Relaxed structures: CaZnPb

Films of CaZnPb were cut with (10-10) or (11-20) faces. Each has the bulk's composition, and bare surfaces. The in-plane lattice was held at the bulk's, and all atoms relaxed.

CaZnPb (P63mc), relaxed in r2SCAN:
{"group": "P6_3mc", "cell": {"a": 4.725, "c": 7.694}, "sites": [["Ca", "2a", 0, 0, 0.4996], ["Pb", "2b", "1/3", "2/3", 0.7815], ["Zn", "2b", "1/3", "2/3", 0.186]]}

CaZnPb (P63mc), relaxed in PBEsol:
{"group": "P6_3mc", "cell": {"a": 4.705, "c": 7.542}, "sites": [["Ca", "2a", 0, 0, 0.4999], ["Pb", "2b", "1/3", "2/3", 0.7807], ["Zn", "2b", "1/3", "2/3", 0.1864]]}

CaZnPb (P63mc), relaxed in r2SCAN+SOC:
{"group": "P6_3mc", "cell": {"a": 4.715, "c": 7.691}, "sites": [["Ca", "2a", 0, 0, 0.4989], ["Pb", "2b", "1/3", "2/3", 0.7814], ["Zn", "2b", "1/3", "2/3", 0.1868]]}

The (10-10) surface of CaZnPb (P63mc), 12.2 Å film, relaxed in r2SCAN:
18
Lattice="4.7251 0 0 0 7.6929 0 0 0 23.8662" pbc="T T F"
Pb 0 5.575 6.266
Zn 0 2.849 6.605
Ca 2.363 7.614 7.522
Ca 2.363 3.981 7.993
Pb 0 1.509 9.078
Zn 0 6.11 9.085
Zn 2.363 2.295 10.494
Pb 2.363 5.543 10.644
Ca 0 3.748 11.914
Ca 0 7.595 11.952
Pb 2.363 1.696 13.222
Zn 2.363 6.141 13.372
Zn 0 2.264 14.781
Pb 0 5.356 14.788
Ca 2.363 0.135 15.873
Ca 2.363 3.767 16.344
Zn 0 6.695 17.261
Pb 0 1.729 17.6

The (10-10) surface of CaZnPb (P63mc), 12.2 Å film, relaxed in PBEsol:
18
Lattice="4.7052 0 0 0 7.5423 0 0 0 23.8662" pbc="T T F"
Pb 0 5.484 6.285
Zn 0 2.744 6.602
Ca 2.353 7.493 7.54
Ca 2.353 3.889 7.989
Pb 0 1.483 9.118
Zn 0 5.982 9.09
Zn 2.353 2.246 10.509
Pb 2.353 5.456 10.629
Ca 0 3.68 11.899
Ca 0 7.451 11.967
Pb 2.353 1.685 13.237
Zn 2.353 6.017 13.358
Pb 0 5.254 14.748
Zn 0 2.211 14.776
Ca 2.353 0.118 15.877
Ca 2.353 3.722 16.326
Zn 0 6.515 17.265
Pb 0 1.713 17.581

The (10-10) surface of CaZnPb (P63mc), 12.2 Å film, relaxed in r2SCAN+SOC:
18
Lattice="4.7149 0 0 0 7.6915 0 0 0 23.8662" pbc="T T F"
Pb 0 5.576 6.295
Zn 0 2.809 6.561
Ca 2.357 7.643 7.481
Ca 2.357 3.982 7.984
Pb 0 1.514 9.093
Zn 0 6.125 9.097
Zn 2.357 2.267 10.495
Pb 2.357 5.548 10.639
Ca 0 3.752 11.892
Ca 0 7.598 11.974
Pb 2.357 1.702 13.227
Zn 2.357 6.113 13.371
Zn 0 2.28 14.769
Pb 0 5.359 14.773
Ca 2.357 0.136 15.882
Ca 2.357 3.798 16.385
Zn 0 6.654 17.305
Pb 0 1.73 17.571

The (11-20) surface of CaZnPb (P63mc), 11.8 Å film, relaxed in r2SCAN:
30
Lattice="7.6929 0 0 0 8.1841 0 0 0 22.4104" pbc="T T F"
Pb 1.661 1.443 6.219
Pb 5.507 6.741 6.219
Zn 6.519 1.114 6.489
Zn 2.672 7.07 6.489
Ca 3.776 4.071 6.582
Ca 7.622 4.113 6.582
Zn 2.227 2.654 8.769
Pb 5.531 2.723 8.799
Pb 1.685 5.461 8.799
Zn 6.073 5.53 8.769
Ca 3.908 0.05 8.87
Ca 0.061 8.134 8.87
Pb 1.653 1.388 11.205
Zn 6.282 1.351 11.205
Ca 3.785 4.026 11.205
Ca 7.631 4.158 11.205
Zn 2.436 6.833 11.205
Pb 5.5 6.796 11.205
Ca 3.908 0.05 13.54
Ca 0.061 8.134 13.54
Zn 2.227 2.654 13.641
Pb 5.531 2.723 13.612
Pb 1.685 5.461 13.612
Zn 6.073 5.53 13.641
Ca 3.776 4.071 15.829
Ca 7.622 4.113 15.829
Zn 6.519 1.114 15.921
Zn 2.672 7.07 15.921
Pb 1.661 1.443 16.192
Pb 5.507 6.741 16.192

The (11-20) surface of CaZnPb (P63mc), 11.8 Å film, relaxed in PBEsol:
30
Lattice="7.5423 0 0 0 8.1497 0 0 0 22.4104" pbc="T T F"
Pb 1.645 1.417 6.248
Pb 5.416 6.733 6.248
Zn 6.342 1.177 6.522
Zn 2.571 6.972 6.522
Ca 3.731 4.037 6.566
Ca 7.502 4.113 6.566
Zn 2.182 2.643 8.769
Pb 5.432 2.72 8.82
Pb 1.661 5.43 8.82
Zn 5.954 5.507 8.769
Ca 3.823 0.047 8.864
Ca 0.051 8.103 8.864
Zn 6.154 1.345 11.205
Pb 1.634 1.381 11.205
Ca 3.708 4.016 11.205
Ca 7.48 4.134 11.205
Zn 2.383 6.804 11.205
Pb 5.406 6.769 11.205
Ca 3.823 0.047 13.547
Ca 0.051 8.103 13.547
Zn 2.182 2.643 13.641
Pb 5.432 2.72 13.59
Pb 1.661 5.43 13.59
Zn 5.954 5.507 13.641
Ca 3.731 4.037 15.845
Ca 7.502 4.113 15.845
Zn 6.342 1.177 15.888
Zn 2.571 6.972 15.888
Pb 1.645 1.417 16.163
Pb 5.416 6.733 16.163

The (11-20) surface of CaZnPb (P63mc), 11.8 Å film, relaxed in r2SCAN+SOC:
30
Lattice="7.6915 0 0 0 8.1664 0 0 0 22.4104" pbc="T T F"
Pb 1.666 1.444 6.235
Pb 5.511 6.722 6.235
Zn 6.506 1.127 6.469
Zn 2.66 7.039 6.469
Ca 3.789 4.049 6.584
Ca 7.635 4.117 6.584
Zn 2.205 2.651 8.777
Pb 5.544 2.715 8.807
Pb 1.698 5.451 8.807
Zn 6.051 5.515 8.777
Ca 3.906 0.052 8.862
Ca 0.06 8.114 8.862
Pb 1.652 1.379 11.205
Zn 6.276 1.352 11.205
Ca 3.792 4.013 11.205
Ca 7.638 4.153 11.205
Zn 2.43 6.815 11.205
Pb 5.498 6.787 11.205
Ca 3.906 0.052 13.548
Ca 0.06 8.114 13.548
Zn 2.205 2.651 13.634
Pb 5.544 2.715 13.603
Pb 1.698 5.451 13.603
Zn 6.051 5.515 13.634
Ca 3.789 4.049 15.826
Ca 7.635 4.117 15.826
Zn 6.506 1.127 15.941
Zn 2.66 7.039 15.941
Pb 1.666 1.444 16.175
Pb 5.511 6.722 16.175
